Relaxed surfaces of Ti3N (R-3c)

Miller indices refer to the conventional cell with roughly a = 5.1 Å, c = 14.5 Å. A slab's termination, or an adsorbate's site, needn't be the most stable one. Unless it was free, the lattice is the bulk crystal's, which may come from another functional.

A (11-23) slab (20 N and 60 Ti atoms), relaxed in r2SCAN:
80
Lattice="8.888 0 0 -2.9627 10.9344 0 0 0 26.0283" pbc="T T F"
N 5.881 4.721 8.126
N 0.009 2.347 8.304
Ti 5.888 6.588 8.333
N -1.488 7.907 8.292
Ti 4.494 0.796 8.422
Ti 7.496 0.886 8.397
Ti 1.524 0.974 8.43
Ti 2.868 6.345 8.433
Ti -0.041 6.451 8.477
Ti 4.375 3.718 8.702
Ti 7.473 3.776 8.689
Ti 1.343 3.867 8.727
Ti -0.099 9.339 8.758
Ti 2.992 9.291 8.75
Ti 6.03 9.398 8.797
N 2.991 0.258 9.641
N 1.433 5.72 9.64
Ti -0.066 2.118 10.528
Ti 3.02 2.115 10.548
Ti -1.587 7.621 10.524
Ti 1.514 7.603 10.545
Ti 5.928 2.134 10.585
Ti 4.415 7.617 10.596
N 4.468 3.604 10.723
N 2.963 9.07 10.762
Ti 2.947 5.024 10.858
Ti 5.851 5.141 10.878
Ti 1.484 10.493 10.905
Ti 0.035 5.074 10.976
Ti -1.411 10.588 10.98
Ti 4.364 10.574 10.966
N 7.418 1.495 11.899
N 5.897 6.941 11.89
Ti 4.394 3.372 12.782
Ti 7.449 3.356 12.777
Ti 2.902 8.796 12.801
Ti 5.967 8.813 12.77
Ti 1.492 3.384 12.911
Ti -0.012 8.835 12.883
N 0 4.816 13.014
N -1.481 10.284 13.014
Ti 0.012 0.798 13.145
Ti -1.492 6.249 13.118
Ti 5.986 0.837 13.227
Ti 4.494 6.26 13.247
Ti 2.921 0.82 13.258
Ti 1.439 6.276 13.252
N 2.991 2.692 14.138
N 1.47 8.138 14.13
Ti -1.552 9.98 15.048
Ti 3.037 4.491 15.15
Ti -0.035 4.559 15.052
Ti 1.561 9.993 15.062
Ti 4.441 10.074 15.123
Ti 5.941 4.609 15.17
N 5.925 0.563 15.266
N 4.42 6.029 15.305
Ti 4.473 2.016 15.433
Ti 2.96 7.499 15.443
Ti 1.587 2.012 15.505
Ti 7.374 2.03 15.484
Ti 0.066 7.514 15.5
Ti 5.868 7.518 15.48
N 7.455 3.912 16.388
N 5.897 9.375 16.387
Ti 2.858 0.234 17.231
Ti 0.099 0.294 17.27
Ti 5.896 0.342 17.278
Ti -1.343 5.766 17.301
Ti 1.415 5.857 17.339
Ti 4.513 5.915 17.327
Ti 0.041 3.182 17.552
Ti 6.02 3.288 17.596
Ti -1.524 8.658 17.598
Ti 1.392 8.747 17.631
Ti 4.394 8.837 17.606
N 1.488 1.726 17.737
Ti 3 3.045 17.695
N -0.009 7.286 17.724
N 3.007 4.911 17.902

A (11-23) slab (10 N and 30 Ti atoms), relaxed in r2SCAN with the first 16 atoms held:
40
Lattice="5.6644 0 0 2.3244 8.5787 0 0 0 25.1137" pbc="T T F"
Ti 3.594 0.501 10.53
Ti 4.399 3.472 10.53
Ti 5.113 6.288 10.618
N 3.34 5.234 10.748
Ti 1.567 4.18 10.879
Ti 0.762 1.388 10.967
Ti 2.281 6.996 10.967
N 6.172 7.536 11.881
Ti 3.594 5.106 12.796
Ti 4.399 8.076 12.796
Ti 2.789 2.314 12.884
N 1.016 1.26 13.014
Ti 4.907 0.205 13.144
Ti 5.621 3.022 13.232
Ti 6.426 5.992 13.232
N 3.848 3.562 14.147
N 2.66 6.921 8.045
N 3.336 0.66 8.277
Ti 6.563 7.446 8.347
Ti 5.087 1.71 8.446
Ti 5.997 4.473 8.435
Ti 2.277 2.351 8.728
Ti 3.231 5.237 8.709
Ti 3.894 8.249 8.704
N 6.18 2.92 9.639
Ti 1.271 1.138 15.059
Ti 2.091 4.11 15.087
Ti 2.763 6.924 15.159
N 6.664 5.858 15.281
Ti 4.888 4.817 15.435
Ti 4.106 2.034 15.495
Ti 5.606 7.626 15.508
N 3.816 8.175 16.412
Ti 5.395 0.202 17.285
Ti 6.092 2.864 17.277
Ti 6.875 5.8 17.295
Ti 2.562 0.842 17.596
Ti 3.282 3.647 17.628
Ti 3.964 6.562 17.613
N 4.318 1.912 17.714

A (01-12) slab (12 N and 36 Ti atoms), relaxed in r2SCAN:
48
Lattice="5.6644 0 0 0 10.263 0 0 0 26.063" pbc="T T F"
Ti 3.714 3.581 7.599
Ti 0.893 4.144 7.611
Ti 2.748 1.029 8.675
Ti 5.617 1.692 8.716
Ti 5.589 6.686 8.72
Ti 2.793 6.004 8.755
N 1.06 10.241 9.046
N 3.896 7.722 9.083
N 3.87 2.584 9.309
N 1.044 5.125 9.339
Ti 2.139 8.593 9.698
Ti 4.972 9.378 9.721
Ti 4.928 4.246 9.936
Ti 2.089 3.445 9.955
Ti 1.249 0.767 11.088
Ti 4.07 6.92 11.135
Ti 4.127 1.719 11.153
Ti 1.291 5.972 11.203
Ti 0.445 8.567 12.38
Ti 3.281 9.365 12.408
Ti 0.479 3.467 12.521
Ti 3.306 4.257 12.494
N 4.356 2.566 13.032
N 4.356 7.697 13.032
N 1.51 10.245 12.979
N 1.537 5.15 13.084
Ti 2.567 1.664 13.542
Ti 5.405 0.874 13.569
Ti 5.431 6.03 13.655
Ti 2.601 6.827 13.683
Ti 4.584 3.412 14.91
Ti 4.641 8.474 14.928
Ti 1.755 9.422 14.86
Ti 1.798 4.364 14.975
Ti 3.783 0.885 16.127
Ti 0.957 1.686 16.108
Ti 3.739 6.017 16.342
Ti 0.908 6.802 16.365
N 2.003 0.007 16.724
N 4.841 2.548 16.754
N 1.987 5.154 17.017
N 4.815 7.672 16.98
Ti 3.094 3.439 17.347
Ti 3.122 8.708 17.343
Ti 0.253 9.391 17.308
Ti 0.299 4.102 17.388
Ti 2.153 0.988 18.452
Ti 4.997 1.551 18.464

A (10-10) slab (14 N and 42 Ti atoms), relaxed in r2SCAN:
56
Lattice="5.1315 0 0 0 14.4833 0 0 0 23.7033" pbc="T T F"
Ti 1.049 3.522 7.441
Ti 4.083 10.763 7.441
Ti 4.08 1.204 7.508
Ti 4.086 6.148 7.505
Ti 1.051 8.445 7.508
Ti 1.046 13.39 7.505
N 2.638 2.521 7.555
N 2.494 9.763 7.555
N 0.022 7.238 8.78
N 5.109 14.479 8.78
Ti 1.675 1.2 8.855
Ti 3.497 3.732 8.878
Ti 1.691 5.974 8.935
Ti 3.457 8.441 8.855
Ti 1.635 10.974 8.878
Ti 3.441 13.216 8.935
Ti 4.358 1.203 10.34
Ti 4.237 6.069 10.284
Ti 0.774 8.445 10.34
Ti 0.895 13.311 10.284
N 2.599 4.846 10.408
N 2.533 12.088 10.408
Ti 0.945 3.624 10.466
Ti 4.186 10.866 10.466
Ti 3.482 3.625 11.806
Ti 1.65 10.867 11.806
Ti 1.65 1.203 11.897
N 0 2.414 11.852
Ti 1.737 6.035 11.852
Ti 3.482 8.444 11.897
N 0 9.656 11.852
Ti 3.395 13.276 11.852
Ti 4.186 1.203 13.238
Ti 0.945 8.445 13.238
N 2.599 7.224 13.295
N 2.533 14.465 13.295
Ti 0.774 3.624 13.364
Ti 4.237 6 13.419
Ti 4.358 10.866 13.364
Ti 0.895 13.242 13.419
Ti 1.635 1.095 14.826
Ti 3.457 3.628 14.849
Ti 1.691 6.095 14.768
Ti 3.497 8.337 14.826
Ti 1.675 10.87 14.849
Ti 3.441 13.337 14.768
N 0.022 4.832 14.923
N 5.109 12.074 14.923
N 2.494 2.307 16.148
N 2.638 9.549 16.148
Ti 1.051 3.624 16.196
Ti 4.086 5.921 16.199
Ti 4.08 10.866 16.196
Ti 1.046 13.163 16.199
Ti 4.083 1.306 16.262
Ti 1.049 8.548 16.262

A (11-26) slab (12 N and 36 Ti atoms), relaxed in r2SCAN:
48
Lattice="7.6431 0 0 -3.4452 8.1931 0 0 0 24.1678" pbc="T T F"
N 4.258 3.415 7.504
Ti 2.255 4.06 7.516
Ti 1.114 6.876 7.597
Ti 3.519 1.544 7.65
N 0.424 3.366 7.744
Ti 6.198 2.767 7.907
Ti 4.86 5.282 8.054
Ti 3.751 8.052 8.129
Ti -0.053 4.828 9.111
Ti 1.121 2.125 9.181
Ti -1.16 7.479 9.179
N 4.56 6.764 9.409
N 0.735 6.704 9.52
Ti 4.91 0.452 9.749
Ti 3.886 3.184 9.71
Ti 2.652 5.977 9.731
Ti 0.038 0.016 10.871
Ti 6.502 2.662 10.935
Ti 5.268 5.518 10.925
N 0.767 1.914 11.212
N 4.601 1.932 11.18
Ti 2.683 1.185 11.464
Ti 0.4 6.531 11.496
Ti 1.474 3.821 11.577
Ti 4.229 3.398 12.591
Ti 5.303 0.688 12.672
Ti 3.02 6.034 12.704
N 1.102 5.287 12.988
N 4.937 5.306 12.955
Ti 0.435 1.702 13.243
Ti -0.799 4.557 13.233
Ti -1.978 7.203 13.297
Ti 3.051 1.242 14.437
Ti 0.793 6.767 14.419
Ti 1.817 4.035 14.458
N 4.968 0.515 14.647
N 1.143 0.456 14.759
Ti 4.583 5.094 14.987
Ti 3.418 7.933 14.988
Ti 5.757 2.392 15.056
Ti -1.493 7.361 16.039
Ti 0.843 1.937 16.114
Ti -0.495 4.452 16.261
N 5.28 3.853 16.424
Ti 2.185 5.675 16.518
Ti 4.589 0.343 16.57
Ti 3.449 3.159 16.652
N 1.446 3.804 16.664
